Relaxed point defects in ScInTe3 (R3m)

Each is one defect in a periodic cell, named by the atoms that it adds and removes. Nearby atoms may have rearranged, and its site needn't be the most stable one. Unless it was free, the lattice is the bulk crystal's, which may come from another functional.

One interstitial Te atom (In10Sc10Te31, charge -1, atomic moments summing to 0.6 μB), relaxed in r2SCAN+rVV10:
51
Lattice="10.6981 -3.7059 0 -4.2793 2.4706 -10.5472 0 14.8238 0" pbc="T T T"
Te 4.413 9.828 -10.541
Te -4.209 9.967 -10.528
Te -2.081 13.445 -10.461
Sc -2.089 8.495 -9.307
Sc 6.534 1.175 -9.171
Sc 0.079 4.842 -9.173
Sc 4.319 12.449 -9.235
Sc 2.232 1.303 -9.094
Sc 4.406 4.888 -9.141
Sc 2.208 8.55 -9.13
Sc -1.988 15.949 -9.06
Sc 0.057 12.182 -9.015
Sc 6.879 8.502 -8.545
Te 4.378 0.013 -7.502
Te -2.027 3.647 -7.463
Te 6.549 3.615 -7.516
Te 2.249 3.711 -7.453
Te 0.097 7.272 -7.519
Te 2.348 11.028 -7.485
Te 6.368 11.307 -7.533
Te 4.396 7.342 -7.435
Te 0.194 14.713 -7.415
Te -1.578 10.498 -7.315
Te 7.814 8.792 -5.701
In 4.106 0.132 -4.76
In 6.401 3.879 -4.776
In -0.167 7.59 -4.778
In 2.012 11.254 -4.751
In 8.481 0.11 -4.712
In 2.027 3.879 -4.702
In 4.242 7.579 -4.691
In 6.364 11.178 -4.654
In -0.392 14.787 -4.67
Te 4.206 2.612 -3.456
Te 6.261 -1.046 -3.424
Te -0.067 2.602 -3.399
Te 8.471 2.596 -3.359
Te 1.99 6.38 -3.422
Te 1.986 13.706 -3.4
Te 0.003 9.967 -3.261
Te 4.134 10.032 -3.321
Te 6.004 6.084 -3.083
In 8.307 7.787 -2.93
Te 8.383 10.673 -2.589
Te 2.224 3.563 -0.2
Te 0.186 -0.052 -0.08
Te 4.34 -0.073 -0.109
Te 8.643 -0.044 -0.118
Te 6.51 3.631 -0.085
Te 4.394 7.347 -0.113
Te 6.32 11.166 -0.006

One interstitial Te atom (In10Sc10Te31, charge -3, atomic moments summing to 0.6 μB), loosely relaxed in r2SCAN+rVV10:
51
Lattice="10.6981 -3.7059 0 -4.2793 2.4706 -10.5472 0 14.8238 0" pbc="T T T"
Te 4.473 9.774 -10.493
Te -4.202 9.97 -10.537
Te 1.954 13.661 -10.492
Te -2.091 13.434 -10.44
Sc 4.381 12.47 -9.414
Sc -2.031 8.542 -9.338
Sc 6.586 1.178 -9.189
Sc 0.104 4.845 -9.172
Sc 4.432 4.877 -9.164
Sc 2.219 1.324 -9.067
Sc 2.237 8.545 -9.142
Sc -0.011 12.103 -8.965
Sc -1.987 15.906 -9.002
Sc 6.863 8.584 -8.469
Te 4.399 0.008 -7.572
Te 6.587 3.61 -7.567
Te -1.996 3.643 -7.45
Te 0.128 7.264 -7.539
Te 2.369 11.025 -7.536
Te 6.303 11.404 -7.549
Te 2.275 3.714 -7.441
Te 4.394 7.317 -7.438
Te 0.211 14.666 -7.367
Te -1.68 10.488 -7.345
Te 7.653 8.933 -5.612
In 4.077 0.068 -4.838
In 6.371 3.864 -4.832
In -0.115 7.585 -4.798
In 1.966 11.188 -4.805
In 8.513 0.107 -4.698
In 2.033 3.884 -4.672
In 4.36 7.609 -4.684
In -0.56 14.683 -4.605
In 6.361 11.176 -4.55
Te 4.211 2.528 -3.513
Te 1.973 13.653 -3.471
Te 6.251 -1.013 -3.448
Te -0.054 2.577 -3.401
Te 8.478 2.611 -3.411
Te 2.045 6.402 -3.444
Te -0.049 9.956 -3.326
Te 4.076 10.046 -3.295
Te 5.984 5.989 -3.085
In 8.236 7.888 -2.854
Te 8.315 10.845 -2.327
Te 2.275 3.574 -0.217
Te 4.451 7.35 -0.166
Te 4.338 -0.076 -0.082
Te 8.655 -0.07 -0.121
Te 0.342 -0.019 -0.095
Te 6.535 3.607 -0.101

Te in place of one Sc atom (In10Sc9Te31, charge -2, atomic moments summing to 0.6 μB), loosely relaxed in r2SCAN+rVV10:
50
Lattice="10.6981 -3.7059 0 -4.2793 2.4706 -10.5472 0 14.8238 0" pbc="T T T"
Te -1.97 6.037 -10.486
Te 2.226 6.067 -10.477
Te 0.091 9.71 -10.517
Te 4.372 9.709 -10.473
Te -4.225 9.791 -10.483
Te -4.146 17.157 -10.496
Te 2.191 1.205 -9.379
Sc 0.058 12.223 -9.085
Sc 6.603 1.097 -8.998
Sc -2.055 8.522 -9.009
Sc 2.236 8.517 -8.965
Sc 6.546 8.527 -8.972
Sc 4.435 12.164 -8.982
Sc -2.004 15.856 -8.986
Sc 0.157 4.843 -8.895
Sc 4.362 4.845 -8.933
Te 4.424 -0.144 -7.456
Te 0.197 14.671 -7.485
Te -1.987 10.975 -7.366
Te 2.232 11.003 -7.355
Te -1.985 3.555 -7.289
Te 6.539 3.569 -7.327
Te 0.102 7.311 -7.274
Te 4.404 7.305 -7.276
Te 6.579 10.963 -7.262
Te 2.263 3.557 -7.246
In 4.029 0.149 -4.727
In -0.671 15.102 -4.716
In 6.306 3.858 -4.586
In 8.404 7.652 -4.613
In 1.941 11.354 -4.624
In 8.524 0.157 -4.524
In 2.012 4.05 -4.526
In -0.086 7.584 -4.52
In 4.155 7.617 -4.534
In 6.382 11.224 -4.486
Te 1.817 13.867 -3.426
Te 6.255 -1.044 -3.323
Te 4.156 2.588 -3.301
Te 4.084 10.128 -3.261
Te 8.451 2.661 -3.194
Te 6.29 6.313 -3.235
Te -0.157 10.073 -3.242
Te -0.051 2.754 -3.11
Te 2.049 6.509 -3.049
Te 8.144 9.798 -2.85
Te 4.253 -0.004 -0.088
Te 8.859 0.024 -0.066
Te 6.55 10.764 -0.1
Te 2.165 10.993 -0.032

In in place of one Te atom (In11Sc10Te29, charge +2, atomic moments summing to 0.5 μB), relaxed in r2SCAN+rVV10:
50
Lattice="10.6981 -3.7059 0 -4.2793 2.4706 -10.5472 0 14.8238 0" pbc="T T T"
Te 0.052 2.368 -10.54
Te -2.159 6.061 -10.534
Te 4.351 9.925 -10.519
Te 2.27 13.541 -10.53
Sc 0.074 4.881 -9.067
Sc -2.074 8.586 -9.071
Sc 2.208 8.55 -9.074
Sc 6.494 8.587 -9.072
Sc 0.059 12.194 -9.068
Sc 2.262 1.222 -9.009
Sc 4.347 4.945 -9.027
Sc 6.494 1.421 -8.797
Sc 4.149 12.179 -8.776
Sc -1.735 15.808 -8.839
Te -2.076 3.565 -7.454
Te 4.401 -0.064 -7.364
Te 2.22 3.672 -7.376
Te 0.074 7.334 -7.401
Te 4.37 7.38 -7.376
Te -2.071 11.051 -7.4
Te 6.56 11.108 -7.441
Te 6.49 3.79 -7.261
Te 2.106 10.942 -7.263
Te 0.292 14.611 -7.302
In 8.428 0.047 -4.693
In 6.334 11.229 -4.672
In 4.166 0.091 -4.593
In 2.108 3.79 -4.619
In -0.057 7.465 -4.647
In 4.214 7.466 -4.616
In 8.496 7.459 -4.635
In -0.062 14.881 -4.562
In 6.344 3.8 -4.485
In 2.034 11.175 -4.491
Te 6.326 -1.154 -3.265
Te 8.515 2.495 -3.293
Te -0.091 2.578 -3.307
Te 2.069 6.256 -3.253
Te 4.242 9.957 -3.276
Te 8.458 9.961 -3.27
Te 4.186 2.547 -3.195
Te 6.351 6.298 -3.201
Te -0.115 9.905 -3.219
Te 2.059 13.656 -3.167
In 9.625 -3.131 -0.6
Te 8.664 -0.097 -0.02
Te 6.488 3.621 -0.041
Te 4.331 7.319 -0.042
Te 0.046 7.357 -0.02
Te 2.234 11.092 -0.007
